Relaxed structures from a DFT study of interstitial H near the interface of pseudomorphic Al0.25Ga0.75N on GaN(0001)

They can include metastable forms and reference structures, such as a clean host or a free molecule. Learned potentials proposed many of the starting structures, and made any amorphous part.

A periodic cell (Al20Ga140HN160, net moment 1 μB), relaxed in r2SCAN:
321
Lattice="12.7344 0 0 0 11.0283 0 0 0 25.7721" pbc="T T T"
N 9.545 1.809 0.636
N 0.023 7.371 0.636
N 0.005 1.811 0.681
N 3.184 1.84 0.658
N 6.366 1.842 0.704
N 1.616 4.605 0.681
N 4.776 4.597 0.702
N 7.93 4.605 0.681
N 3.186 7.356 0.704
N 6.364 7.354 0.658
N 9.527 7.373 0.681
N 1.6 10.108 0.702
N 4.773 10.11 0.705
N 7.953 10.108 0.702
N 11.141 10.105 0.703
N 11.144 4.595 0.78
Ga 9.474 3.626 1.244
Ga 11.148 6.525 1.244
Ga 1.609 0.912 1.332
Ga 4.77 0.921 1.333
Ga 7.951 0.912 1.333
Ga 11.137 0.915 1.327
Ga 0.076 3.632 1.258
Ga 3.196 3.669 1.333
Ga 6.353 3.675 1.345
Ga 1.595 6.441 1.328
Ga 4.78 6.437 1.333
Ga 7.945 6.441 1.327
Ga 0.008 9.198 1.332
Ga 3.188 9.19 1.345
Ga 6.362 9.183 1.333
Ga 9.542 9.204 1.344
N 0.035 3.656 3.242
N 9.511 3.652 3.231
Ga 11.138 4.598 3.235
N 11.144 6.481 3.231
N 1.592 0.922 3.289
N 4.773 0.921 3.289
N 7.962 0.921 3.289
N 11.141 0.923 3.285
N 3.182 3.676 3.289
N 6.368 3.678 3.296
N 1.587 6.433 3.285
N 4.777 6.434 3.289
N 7.96 6.433 3.285
N 0.001 9.189 3.289
N 3.184 9.19 3.296
N 6.367 9.188 3.289
N 9.55 9.191 3.296
Ga 3.185 1.839 3.936
Ga 6.366 1.838 3.932
Ga 9.552 1.829 3.936
Ga 12.733 1.829 3.933
Ga 1.599 4.602 3.934
Ga 4.774 4.597 3.932
Ga 7.952 4.602 3.933
Ga 0.009 7.356 3.936
Ga 3.186 7.353 3.932
Ga 6.364 7.354 3.935
Ga 9.541 7.356 3.933
Ga 1.594 10.11 3.932
Ga 4.776 10.11 3.932
Ga 7.955 10.11 3.932
Ga 11.143 10.108 3.932
H 11.159 4.588 5.144
N 0 1.843 5.888
N 3.183 1.839 5.889
N 6.367 1.839 5.887
N 9.55 1.843 5.888
N 1.588 4.593 5.888
N 4.775 4.597 5.885
N 7.964 4.594 5.886
N 3.18 7.349 5.886
N 6.37 7.35 5.888
N 9.555 7.351 5.887
N 12.73 7.351 5.888
N 1.593 10.109 5.886
N 4.776 10.108 5.886
N 7.957 10.109 5.886
N 11.143 10.114 5.887
N 11.145 4.595 6.154
Ga 1.597 0.914 6.53
Ga 4.776 0.917 6.529
Ga 7.953 0.914 6.53
Ga 11.143 0.921 6.536
Ga 3.191 3.676 6.53
Ga 6.361 3.676 6.53
Ga 1.592 6.434 6.536
Ga 4.775 6.434 6.529
Ga 7.959 6.434 6.535
Ga 0.003 9.198 6.531
Ga 3.185 9.189 6.529
Ga 6.365 9.189 6.529
Ga 9.548 9.198 6.531
Ga 0.059 3.642 6.599
Ga 9.495 3.644 6.594
Ga 11.142 6.499 6.595
N 1.592 0.919 8.483
N 4.776 0.919 8.482
N 7.96 0.919 8.483
N 11.143 0.921 8.488
N 0.012 3.669 8.53
N 3.184 3.678 8.483
N 6.368 3.677 8.485
N 9.541 3.67 8.524
N 1.591 6.432 8.488
N 4.776 6.433 8.482
N 7.962 6.432 8.487
N 11.143 6.446 8.525
N 0.001 9.191 8.484
N 3.184 9.19 8.484
N 6.367 9.19 8.482
N 9.55 9.191 8.486
Ga 0.003 1.825 9.145
Ga 3.185 1.838 9.122
Ga 6.367 1.837 9.124
Ga 9.549 1.828 9.142
Ga 1.605 4.6 9.145
Ga 4.775 4.596 9.125
Ga 7.951 4.599 9.144
Ga 11.142 4.596 9.144
Ga 0.009 7.36 9.142
Ga 3.186 7.352 9.124
Ga 6.366 7.353 9.122
Ga 9.543 7.358 9.144
Ga 1.594 10.11 9.125
Ga 4.777 10.11 9.122
Ga 7.956 10.11 9.125
Ga 11.144 10.109 9.127
N 0 1.832 11.093
N 3.183 1.839 11.074
N 6.367 1.836 11.079
N 9.551 1.835 11.087
N 1.597 4.599 11.093
N 4.773 4.597 11.079
N 7.959 4.599 11.092
N 11.14 4.597 11.092
N 3.184 7.35 11.079
N 0.003 7.354 11.087
N 6.367 7.353 11.074
N 9.548 7.352 11.092
N 1.59 10.111 11.079
N 4.778 10.111 11.077
N 7.956 10.111 11.079
N 11.145 10.11 11.081
Ga 1.597 0.918 11.723
Ga 4.774 0.92 11.717
Ga 7.957 0.919 11.723
Ga 11.141 0.917 11.728
Ga 0.002 3.675 11.715
Ga 3.187 3.673 11.723
Ga 6.365 3.675 11.712
Ga 9.549 3.674 11.726
Ga 1.594 6.437 11.728
Ga 4.777 6.434 11.719
Ga 7.954 6.436 11.727
Ga 11.144 6.437 11.726
Ga 0.001 9.192 11.724
Ga 3.185 9.191 11.707
Ga 6.366 9.189 11.718
Ga 9.55 9.193 11.713
N 1.624 0.937 13.681
N 4.745 0.937 13.677
N 7.989 0.937 13.681
N 11.112 0.936 13.685
N 3.185 3.64 13.681
N 9.55 3.64 13.683
N 0.001 3.676 13.659
N 6.367 3.676 13.657
N 1.562 6.452 13.684
N 4.807 6.451 13.678
N 7.927 6.452 13.683
N 11.174 6.452 13.683
N 0 9.156 13.682
N 3.184 9.19 13.653
N 6.367 9.154 13.677
N 9.551 9.192 13.658
Ga 0.001 1.838 14.295
Al 3.185 1.838 14.281
Ga 6.366 1.838 14.293
Al 9.55 1.838 14.283
Ga 1.593 4.595 14.295
Ga 4.776 4.596 14.294
Ga 7.958 4.595 14.295
Ga 11.143 4.595 14.296
Al 0.001 7.353 14.283
Ga 3.185 7.354 14.293
Al 6.367 7.353 14.281
Ga 9.551 7.353 14.295
Ga 1.593 10.109 14.294
Ga 4.775 10.109 14.29
Ga 7.958 10.109 14.294
Ga 11.142 10.109 14.297
N 3.184 1.838 16.174
N 9.551 1.839 16.175
N 6.367 1.874 16.249
N 4.806 4.578 16.249
N 0 7.352 16.176
N 3.184 7.389 16.249
N 6.367 7.353 16.174
N 1.623 10.092 16.249
N 4.744 10.092 16.246
N 7.99 10.092 16.249
N 0 1.875 16.251
N 1.561 4.577 16.251
N 7.928 4.577 16.251
N 11.174 4.578 16.251
N 9.551 7.388 16.251
N 11.111 10.092 16.252
Ga 1.598 0.923 16.849
Ga 4.769 0.922 16.848
Ga 7.965 0.923 16.849
Al 0 3.677 16.847
Ga 3.184 3.669 16.849
Al 6.367 3.676 16.845
Ga 4.781 6.437 16.848
Ga 0.001 9.183 16.85
Al 3.184 9.191 16.844
Ga 6.366 9.184 16.848
Al 9.55 9.19 16.846
Ga 11.136 0.924 16.851
Ga 9.551 3.67 16.851
Ga 1.586 6.437 16.85
Ga 7.953 6.437 16.85
Ga 11.149 6.437 16.851
N -0.001 3.677 18.739
N 6.367 3.677 18.736
N 3.184 9.191 18.735
N 9.55 9.19 18.737
N 1.625 0.939 18.806
N 4.742 0.938 18.803
N 7.992 0.939 18.806
N 11.11 0.94 18.808
N 3.183 3.638 18.806
N 9.551 3.639 18.808
N 1.559 6.452 18.808
N 4.809 6.453 18.804
N 7.926 6.452 18.808
N 11.176 6.452 18.808
N 0 9.152 18.806
N 6.366 9.153 18.804
Ga 0.001 1.846 19.407
Al 3.185 1.838 19.403
Ga 6.366 1.844 19.404
Al 9.55 1.839 19.407
Ga 1.586 4.591 19.407
Ga 4.781 4.593 19.403
Ga 7.953 4.591 19.407
Ga 11.148 4.592 19.409
Al 0 7.352 19.407
Ga 3.185 7.36 19.404
Al 6.366 7.354 19.403
Ga 9.551 7.359 19.407
Ga 1.599 10.106 19.404
Ga 4.77 10.107 19.405
Ga 7.963 10.106 19.404
Ga 11.137 10.106 19.402
N 3.186 1.838 21.291
N 9.549 1.841 21.297
N 6.365 7.354 21.291
N 12.732 7.352 21.297
N 0.001 1.878 21.368
N 6.365 1.876 21.36
N 1.558 4.575 21.368
N 4.808 4.578 21.36
N 7.927 4.575 21.367
N 11.175 4.577 21.372
N 3.185 7.392 21.361
N 9.552 7.39 21.367
N 1.626 10.09 21.361
N 4.742 10.091 21.363
N 7.99 10.09 21.361
N 11.109 10.09 21.359
Ga 1.603 0.922 21.959
Ga 4.769 0.922 21.964
Ga 7.961 0.922 21.959
Ga 11.136 0.92 21.956
Al -0.001 3.677 21.97
Ga 3.187 3.667 21.959
Al 6.364 3.674 21.96
Ga 9.551 3.67 21.968
Ga 1.589 6.439 21.957
Ga 4.782 6.438 21.963
Ga 7.948 6.439 21.956
Ga 11.149 6.437 21.968
Ga 0.001 9.187 21.958
Al 3.185 9.191 21.964
Ga 6.365 9.184 21.963
Al 9.55 9.194 21.96
N 1.633 0.937 23.915
N 4.74 0.939 23.922
N 7.988 0.938 23.914
N 11.107 0.934 23.912
N 3.188 3.633 23.915
N 9.552 3.638 23.938
N 6.361 3.673 23.852
N 12.732 3.678 23.873
N 1.563 6.457 23.912
N 4.81 6.453 23.92
N 7.917 6.457 23.912
N 11.177 6.453 23.938
N 0.001 9.156 23.914
N 3.185 9.191 23.857
N 6.365 9.15 23.921
N 9.549 9.197 23.852
Ga 0.002 1.826 24.501
Al 3.186 1.838 24.53
Ga 6.365 1.842 24.522
Al 9.548 1.823 24.512
Ga 1.603 4.6 24.501
Ga 4.779 4.594 24.52
Ga 7.939 4.6 24.501
Ga 11.146 4.594 24.531
Al 0.013 7.362 24.512
Ga 3.188 7.36 24.522
Al 6.362 7.355 24.53
Ga 9.536 7.367 24.501
Ga 1.6 10.107 24.52
Ga 4.771 10.108 24.524
Ga 7.958 10.108 24.52
Ga 11.139 10.104 24.519

A periodic cell (Al20Ga140HN160, net moment 1 μB), relaxed in r2SCAN:
321
Lattice="12.7344 0 0 0 11.0283 0 0 0 25.7721" pbc="T T T"
N 0 1.84 0.705
N 3.184 1.838 0.66
N 6.367 1.841 0.707
N 9.55 1.838 0.66
N 1.591 4.595 0.705
N 4.778 4.596 0.705
N 7.956 4.596 0.706
N 11.143 4.595 0.705
N 0 7.354 0.66
N 3.185 7.356 0.706
N 6.367 7.353 0.662
N 9.55 7.356 0.706
N 1.595 10.11 0.706
N 4.774 10.109 0.708
N 7.96 10.109 0.708
N 11.14 10.11 0.706
Ga 1.597 0.923 1.332
Ga 4.77 0.922 1.333
Ga 7.964 0.922 1.333
Ga 11.137 0.923 1.332
Ga 0 3.676 1.339
Ga 3.186 3.67 1.328
Ga 6.367 3.677 1.344
Ga 9.549 3.67 1.328
Ga 1.587 6.438 1.328
Ga 4.78 6.437 1.333
Ga 7.954 6.437 1.333
Ga 11.147 6.438 1.328
Ga 0 9.188 1.328
Ga 3.184 9.191 1.345
Ga 6.367 9.185 1.333
Ga 9.551 9.191 1.345
N 1.593 0.923 3.288
N 4.774 0.919 3.289
N 7.96 0.919 3.289
N 11.14 0.923 3.288
N 0 3.677 3.289
N 3.188 3.672 3.281
N 6.367 3.676 3.295
N 9.546 3.672 3.281
N 1.59 6.436 3.282
N 4.777 6.435 3.289
N 7.957 6.435 3.289
N 11.144 6.436 3.282
N 0 9.195 3.282
N 3.183 9.191 3.297
N 6.367 9.188 3.289
N 9.551 9.191 3.297
Ga 0 1.84 3.927
Ga 3.185 1.839 3.929
Ga 6.367 1.837 3.926
Ga 9.55 1.839 3.929
Ga 1.597 4.594 3.912
Ga 4.775 4.596 3.925
Ga 7.959 4.596 3.925
Ga 11.138 4.594 3.912
Ga 0 7.358 3.915
Ga 3.182 7.351 3.927
Ga 6.367 7.352 3.93
Ga 9.552 7.351 3.927
Ga 1.591 10.112 3.926
Ga 4.776 10.109 3.927
Ga 7.958 10.109 3.927
Ga 11.143 10.112 3.926
N 0 1.843 5.884
N 3.187 1.836 5.883
N 6.367 1.837 5.882
N 9.547 1.836 5.883
N 1.614 4.584 5.859
N 4.779 4.596 5.881
N 7.955 4.596 5.881
N 11.12 4.584 5.859
N 0 7.379 5.861
N 3.181 7.351 5.884
N 6.367 7.352 5.885
N 9.553 7.351 5.884
N 1.594 10.116 5.882
N 4.776 10.108 5.883
N 7.958 10.108 5.883
N 11.141 10.116 5.882
Ga 1.592 0.924 6.52
Ga 4.777 0.917 6.519
Ga 7.957 0.917 6.519
Ga 11.142 0.924 6.52
Ga 0 3.688 6.515
Ga 3.192 3.673 6.517
Ga 6.367 3.676 6.519
Ga 9.543 3.673 6.517
Ga 1.583 6.429 6.516
Ga 4.774 6.433 6.519
Ga 7.96 6.433 6.519
Ga 11.15 6.429 6.515
Ga 0 9.202 6.517
Ga 3.182 9.19 6.519
Ga 6.367 9.19 6.52
Ga 9.552 9.19 6.519
H 0 5.513 7.36
N 1.594 0.916 8.476
N 4.776 0.921 8.475
N 7.958 0.921 8.475
N 11.14 0.916 8.476
N 0 3.656 8.497
N 3.184 3.677 8.474
N 6.367 3.677 8.477
N 9.55 3.677 8.474
N 1.609 6.444 8.494
N 4.778 6.434 8.475
N 7.956 6.434 8.475
N 11.125 6.444 8.494
N 0 9.192 8.474
N 3.187 9.194 8.477
N 6.367 9.192 8.476
N 9.547 9.194 8.477
Ga 0 1.82 9.121
Ga 3.184 1.838 9.111
Ga 6.367 1.839 9.113
Ga 9.55 1.838 9.111
Ga 1.598 4.594 9.122
Ga 4.775 4.597 9.113
Ga 7.96 4.597 9.113
Ga 11.137 4.594 9.121
Ga 0 7.358 9.119
Ga 3.198 7.36 9.121
Ga 6.367 7.354 9.111
Ga 9.536 7.36 9.121
Ga 1.593 10.108 9.113
Ga 4.778 10.114 9.113
Ga 7.956 10.114 9.113
Ga 11.142 10.108 9.113
N 0 1.831 11.076
N 3.184 1.839 11.064
N 6.367 1.837 11.069
N 9.551 1.839 11.064
N 1.595 4.597 11.075
N 4.773 4.598 11.069
N 7.961 4.598 11.069
N 11.139 4.597 11.075
N 0 7.354 11.069
N 3.187 7.352 11.075
N 6.367 7.353 11.065
N 9.547 7.352 11.075
N 1.59 10.11 11.07
N 4.778 10.112 11.069
N 7.956 10.112 11.069
N 11.144 10.11 11.07
Ga 1.595 0.919 11.711
Ga 4.774 0.921 11.708
Ga 7.96 0.921 11.708
Ga 11.139 0.919 11.711
Ga 0 3.675 11.698
Ga 3.185 3.674 11.711
Ga 6.367 3.677 11.697
Ga 9.549 3.674 11.71
Ga 1.592 6.436 11.71
Ga 4.779 6.434 11.711
Ga 7.955 6.434 11.711
Ga 11.142 6.436 11.71
Ga 0 9.191 11.711
Ga 3.185 9.193 11.7
Ga 6.367 9.19 11.709
Ga 9.549 9.193 11.7
N 0 3.676 13.645
N 6.367 3.677 13.644
N 3.184 9.192 13.646
N 9.55 9.192 13.646
N 1.624 0.938 13.67
N 4.745 0.938 13.668
N 7.99 0.938 13.668
N 11.111 0.937 13.67
N 3.184 3.641 13.669
N 9.55 3.641 13.669
N 1.561 6.452 13.669
N 4.807 6.452 13.67
N 7.927 6.451 13.67
N 11.173 6.452 13.669
N 0 9.156 13.67
N 6.367 9.155 13.668
Ga 0 1.839 14.285
Al 3.184 1.839 14.273
Ga 6.367 1.84 14.285
Al 9.55 1.839 14.273
Ga 1.592 4.596 14.285
Ga 4.776 4.596 14.286
Ga 7.958 4.595 14.286
Ga 11.143 4.596 14.285
Al 0 7.353 14.272
Ga 3.184 7.354 14.285
Al 6.367 7.353 14.273
Ga 9.55 7.354 14.285
Ga 1.592 10.11 14.287
Ga 4.776 10.11 14.285
Ga 7.959 10.111 14.285
Ga 11.142 10.11 14.287
N 3.184 1.839 16.166
N 9.551 1.839 16.166
N 0 1.875 16.241
N 6.367 1.875 16.241
N 1.561 4.578 16.241
N 4.806 4.578 16.241
N 7.928 4.578 16.241
N 11.174 4.578 16.241
N 0 7.353 16.166
N 3.184 7.389 16.241
N 6.367 7.353 16.166
N 9.551 7.389 16.241
N 1.623 10.092 16.242
N 4.745 10.092 16.241
N 7.99 10.092 16.241
N 11.111 10.092 16.242
Ga 1.598 0.924 16.846
Ga 4.769 0.923 16.846
Ga 7.965 0.924 16.846
Ga 11.136 0.923 16.845
Al 0 3.677 16.841
Ga 3.184 3.67 16.845
Al 6.367 3.677 16.841
Ga 9.551 3.67 16.845
Ga 1.586 6.438 16.845
Ga 4.782 6.438 16.845
Ga 7.953 6.438 16.845
Ga 11.149 6.438 16.845
Ga 0 9.184 16.846
Al 3.184 9.191 16.841
Ga 6.367 9.184 16.846
Al 9.55 9.191 16.841
N 0 3.677 18.732
N 6.367 3.677 18.732
N 3.184 9.191 18.732
N 9.55 9.191 18.732
N 1.625 0.939 18.802
N 4.742 0.939 18.802
N 7.992 0.939 18.802
N 11.109 0.939 18.802
N 3.184 3.639 18.802
N 9.551 3.639 18.802
N 1.559 6.453 18.801
N 4.809 6.453 18.802
N 7.926 6.453 18.802
N 11.176 6.453 18.801
N 0 9.153 18.802
N 6.367 9.153 18.802
Ga 0 1.846 19.406
Al 3.184 1.839 19.405
Ga 6.367 1.846 19.407
Al 9.551 1.839 19.405
Ga 1.586 4.593 19.406
Ga 4.781 4.593 19.406
Ga 7.953 4.593 19.406
Ga 11.148 4.593 19.406
Al 0 7.353 19.405
Ga 3.184 7.36 19.406
Al 6.367 7.353 19.405
Ga 9.551 7.36 19.406
Ga 1.597 10.107 19.406
Ga 4.77 10.107 19.407
Ga 7.965 10.107 19.407
Ga 11.137 10.107 19.406
N 3.184 1.839 21.293
N 9.551 1.839 21.294
N 0 7.353 21.294
N 6.367 7.353 21.294
N 0 1.877 21.363
N 6.367 1.877 21.363
N 1.559 4.577 21.363
N 4.808 4.577 21.363
N 7.926 4.577 21.363
N 11.175 4.577 21.363
N 3.184 7.391 21.363
N 9.551 7.391 21.363
N 1.625 10.091 21.363
N 4.743 10.091 21.363
N 7.992 10.091 21.363
N 11.11 10.091 21.363
Ga 1.598 0.924 21.967
Ga 4.769 0.923 21.968
Ga 7.965 0.923 21.968
Ga 11.136 0.924 21.967
Al 0 3.677 21.968
Ga 3.184 3.669 21.967
Al 6.367 3.677 21.968
Ga 9.55 3.669 21.967
Ga 1.585 6.438 21.967
Ga 4.782 6.438 21.968
Ga 7.952 6.438 21.967
Ga 11.149 6.438 21.967
Ga 0 9.184 21.967
Al 3.184 9.191 21.968
Ga 6.367 9.184 21.968
Al 9.55 9.191 21.968
N 1.627 0.94 23.923
N 4.741 0.94 23.924
N 7.993 0.94 23.924
N 11.107 0.94 23.923
N 3.184 3.636 23.923
N 9.55 3.636 23.923
N 0 3.677 23.86
N 6.367 3.676 23.86
N 1.557 6.454 23.923
N 4.811 6.455 23.923
N 7.924 6.454 23.923
N 11.177 6.455 23.923
N 0 9.152 23.923
N 3.184 9.191 23.86
N 6.367 9.151 23.924
N 9.55 9.191 23.86
Ga 0 1.843 24.525
Al 3.184 1.838 24.535
Ga 6.367 1.843 24.527
Al 9.551 1.838 24.535
Ga 1.588 4.594 24.525
Ga 4.78 4.594 24.526
Ga 7.955 4.594 24.526
Ga 11.146 4.594 24.525
Al 0 7.354 24.534
Ga 3.184 7.358 24.526
Al 6.367 7.353 24.536
Ga 9.55 7.358 24.526
Ga 1.596 10.108 24.526
Ga 4.772 10.108 24.527
Ga 7.963 10.108 24.527
Ga 11.138 10.108 24.526

A periodic cell (Al20Ga140HN160, charge +1), relaxed in r2SCAN:
321
Lattice="12.7344 0 0 0 11.0283 0 0 0 25.7721" pbc="T T T"
N 0 1.838 0.709
N 3.185 1.837 0.659
N 6.367 1.84 0.705
N 9.549 1.837 0.659
N 1.59 4.593 0.709
N 4.778 4.594 0.705
N 7.956 4.594 0.705
N 11.144 4.593 0.709
N 0 7.352 0.661
N 3.185 7.353 0.706
N 6.367 7.352 0.661
N 9.55 7.353 0.706
N 1.594 10.105 0.705
N 4.774 10.107 0.706
N 7.96 10.107 0.706
N 11.141 10.105 0.705
Ga 1.601 0.918 1.318
Ga 4.772 0.92 1.324
Ga 7.962 0.92 1.324
Ga 11.133 0.918 1.318
Ga 0 3.675 1.334
Ga 3.187 3.669 1.321
Ga 6.367 3.675 1.336
Ga 9.548 3.669 1.321
Ga 1.587 6.437 1.323
Ga 4.781 6.435 1.325
Ga 7.953 6.435 1.325
Ga 11.147 6.438 1.323
Ga 0 9.183 1.325
Ga 3.185 9.189 1.336
Ga 6.367 9.183 1.325
Ga 9.549 9.189 1.336
N 1.6 0.912 3.28
N 4.775 0.918 3.285
N 7.959 0.918 3.285
N 11.134 0.912 3.28
N 0 3.671 3.299
N 3.188 3.67 3.282
N 6.367 3.674 3.293
N 9.546 3.671 3.282
N 1.591 6.435 3.285
N 4.778 6.432 3.286
N 7.956 6.432 3.286
N 11.143 6.435 3.285
N 0 9.184 3.288
N 3.185 9.187 3.293
N 6.367 9.186 3.285
N 9.549 9.187 3.293
Ga 0 1.816 3.882
Ga 3.188 1.835 3.916
Ga 6.367 1.836 3.916
Ga 9.547 1.835 3.916
Ga 1.603 4.597 3.897
Ga 4.777 4.595 3.916
Ga 7.957 4.595 3.916
Ga 11.131 4.598 3.897
Ga 0 7.349 3.921
Ga 3.187 7.35 3.916
Ga 6.367 7.351 3.921
Ga 9.547 7.35 3.916
Ga 1.593 10.103 3.914
Ga 4.778 10.108 3.916
Ga 7.956 10.108 3.916
Ga 11.141 10.103 3.914
N 0 1.798 5.854
N 3.185 1.837 5.877
N 6.367 1.837 5.876
N 9.549 1.837 5.877
N 1.596 4.588 5.869
N 4.775 4.595 5.877
N 7.959 4.595 5.877
N 11.139 4.588 5.869
N 0 7.344 5.886
N 3.185 7.348 5.879
N 9.55 7.348 5.879
N 6.367 7.352 5.88
N 1.593 10.102 5.878
N 4.776 10.108 5.876
N 7.958 10.108 5.876
N 11.142 10.102 5.878
Ga 0 3.627 6.353
Ga 1.604 0.908 6.497
Ga 4.78 0.916 6.509
Ga 7.954 0.916 6.509
Ga 11.13 0.907 6.497
Ga 3.191 3.673 6.505
Ga 6.367 3.674 6.508
Ga 9.543 3.673 6.505
Ga 1.599 6.432 6.506
Ga 4.778 6.432 6.512
Ga 7.955 6.432 6.512
Ga 11.135 6.433 6.505
Ga 0 9.187 6.51
Ga 3.188 9.188 6.508
Ga 6.367 9.19 6.511
Ga 9.546 9.188 6.508
H 0 4.786 8.084
N 0 3.815 8.427
N 1.589 0.947 8.46
N 4.777 0.919 8.467
N 7.957 0.919 8.467
N 11.146 0.947 8.46
N 3.212 3.67 8.467
N 6.367 3.675 8.468
N 9.523 3.67 8.467
N 1.593 6.424 8.476
N 4.774 6.438 8.471
N 7.96 6.438 8.471
N 11.142 6.424 8.475
N 0 9.195 8.47
N 3.181 9.202 8.469
N 6.367 9.194 8.468
N 9.553 9.202 8.469
Ga 0 1.778 9.123
Ga 3.201 1.837 9.113
Ga 6.367 1.837 9.11
Ga 9.533 1.837 9.113
Ga 4.798 4.604 9.113
Ga 7.936 4.604 9.113
Ga 0 7.362 9.121
Ga 3.191 7.368 9.11
Ga 6.367 7.36 9.108
Ga 9.544 7.368 9.11
Ga 1.592 10.114 9.108
Ga 4.781 10.113 9.11
Ga 7.954 10.113 9.11
Ga 11.142 10.114 9.108
Ga 1.729 4.623 9.188
Ga 11.005 4.623 9.188
N 0 1.867 11.042
N 3.187 1.847 11.06
N 6.367 1.843 11.064
N 9.548 1.847 11.06
N 1.607 4.606 11.097
N 4.775 4.605 11.066
N 7.96 4.605 11.066
N 11.127 4.606 11.097
N 0 7.361 11.066
N 3.183 7.36 11.063
N 6.367 7.359 11.059
N 9.552 7.36 11.063
N 1.587 10.127 11.06
N 4.778 10.117 11.063
N 7.956 10.117 11.063
N 11.147 10.127 11.059
Ga 1.6 0.933 11.71
Ga 4.778 0.923 11.711
Ga 7.956 0.923 11.711
Ga 11.134 0.932 11.71
Ga 0 3.696 11.71
Ga 3.203 3.674 11.734
Ga 6.367 3.682 11.703
Ga 9.531 3.674 11.733
Ga 4.778 6.444 11.711
Ga 7.956 6.444 11.711
Ga 1.594 6.457 11.726
Ga 11.14 6.457 11.726
Ga 0 9.203 11.711
Ga 3.185 9.202 11.697
Ga 6.367 9.195 11.709
Ga 9.549 9.202 11.697
N 0 3.686 13.642
N 6.367 3.683 13.643
N 3.182 9.199 13.639
N 9.552 9.199 13.639
N 1.62 0.949 13.66
N 4.744 0.944 13.665
N 7.99 0.944 13.665
N 11.114 0.948 13.66
N 3.187 3.647 13.677
N 9.548 3.647 13.677
N 1.561 6.461 13.672
N 4.806 6.459 13.665
N 7.929 6.459 13.665
N 11.173 6.461 13.672
N 0 9.164 13.663
N 6.367 9.162 13.664
Ga 0 1.847 14.292
Al 3.185 1.843 14.279
Ga 6.367 1.845 14.289
Al 9.55 1.843 14.279
Ga 1.593 4.604 14.294
Ga 4.779 4.605 14.294
Ga 7.955 4.605 14.294
Ga 11.141 4.604 14.294
Al 0 7.363 14.28
Ga 3.186 7.363 14.291
Al 6.367 7.36 14.274
Ga 9.548 7.363 14.291
Ga 1.592 10.118 14.287
Ga 4.776 10.116 14.287
Ga 7.959 10.116 14.287
Ga 11.142 10.118 14.287
N 3.183 1.843 16.166
N 9.552 1.843 16.166
N 0 1.881 16.24
N 6.367 1.88 16.24
N 1.561 4.583 16.241
N 4.807 4.584 16.243
N 7.928 4.584 16.243
N 11.174 4.584 16.242
N 0 7.36 16.167
N 3.184 7.395 16.241
N 6.367 7.358 16.164
N 9.551 7.395 16.241
N 1.623 10.099 16.238
N 4.744 10.097 16.238
N 7.99 10.097 16.238
N 11.112 10.099 16.238
Ga 4.77 0.928 16.849
Ga 7.965 0.928 16.849
Al 0 3.683 16.846
Ga 3.184 3.674 16.85
Al 6.367 3.682 16.846
Ga 9.55 3.674 16.85
Ga 0 9.191 16.849
Al 3.184 9.197 16.844
Ga 6.367 9.189 16.848
Al 9.551 9.197 16.844
Ga 1.598 0.928 16.851
Ga 11.136 0.928 16.851
Ga 1.586 6.444 16.85
Ga 4.782 6.444 16.85
Ga 7.952 6.444 16.85
Ga 11.149 6.444 16.85
N 0 3.68 18.734
N 6.367 3.68 18.734
N 3.183 9.195 18.732
N 9.551 9.195 18.732
N 1.624 0.943 18.802
N 4.742 0.942 18.802
N 7.992 0.942 18.802
N 11.11 0.942 18.802
N 3.183 3.642 18.802
N 9.551 3.642 18.802
N 1.559 6.457 18.802
N 4.808 6.457 18.802
N 7.926 6.457 18.802
N 11.175 6.457 18.802
N 0 9.157 18.802
N 6.367 9.156 18.801
Ga 0 1.849 19.41
Al 3.184 1.842 19.407
Ga 6.367 1.849 19.408
Al 9.551 1.842 19.407
Ga 1.586 4.596 19.409
Ga 4.781 4.596 19.409
Ga 7.953 4.596 19.409
Ga 11.148 4.596 19.409
Al 0 7.356 19.407
Ga 3.184 7.364 19.408
Al 6.367 7.357 19.407
Ga 9.551 7.364 19.409
Ga 1.598 10.11 19.409
Ga 4.77 10.11 19.408
Ga 7.965 10.11 19.408
Ga 11.137 10.11 19.409
N 3.184 1.841 21.295
N 9.551 1.841 21.295
N 0 7.355 21.295
N 6.367 7.355 21.294
N 0 1.879 21.365
N 6.367 1.878 21.364
N 1.559 4.579 21.365
N 4.808 4.579 21.364
N 7.926 4.579 21.364
N 11.176 4.579 21.365
N 3.184 7.393 21.364
N 9.551 7.393 21.364
N 1.625 10.093 21.364
N 4.742 10.093 21.364
N 7.992 10.093 21.364
N 11.11 10.093 21.364
Ga 1.598 0.925 21.968
Ga 4.769 0.925 21.967
Ga 7.965 0.925 21.967
Ga 11.136 0.925 21.968
Al 0 3.679 21.969
Ga 3.184 3.671 21.967
Al 6.367 3.678 21.968
Ga 9.55 3.671 21.967
Ga 1.585 6.439 21.967
Ga 4.782 6.44 21.967
Ga 7.952 6.439 21.967
Ga 11.149 6.439 21.967
Ga 0 9.185 21.967
Al 3.184 9.193 21.968
Ga 6.367 9.185 21.967
Al 9.55 9.193 21.968
N 1.627 0.94 23.925
N 4.741 0.94 23.923
N 7.993 0.94 23.923
N 11.108 0.939 23.925
N 3.184 3.637 23.925
N 9.551 3.637 23.925
N 0 3.677 23.863
N 6.367 3.677 23.86
N 1.557 6.454 23.925
N 4.81 6.454 23.924
N 7.924 6.454 23.924
N 11.177 6.454 23.925
N 0 9.15 23.924
N 3.184 9.191 23.861
N 6.367 9.151 23.924
N 9.55 9.191 23.861
Ga 0 1.843 24.523
Al 3.185 1.838 24.53
Ga 6.367 1.843 24.522
Al 9.55 1.838 24.53
Ga 1.588 4.594 24.523
Ga 4.78 4.594 24.522
Ga 7.954 4.594 24.522
Ga 11.146 4.594 24.523
Al 0 7.353 24.532
Ga 3.184 7.357 24.522
Al 6.367 7.353 24.532
Ga 9.55 7.357 24.522
Ga 1.596 10.106 24.522
Ga 4.772 10.108 24.523
Ga 7.962 10.108 24.523
Ga 11.139 10.106 24.522
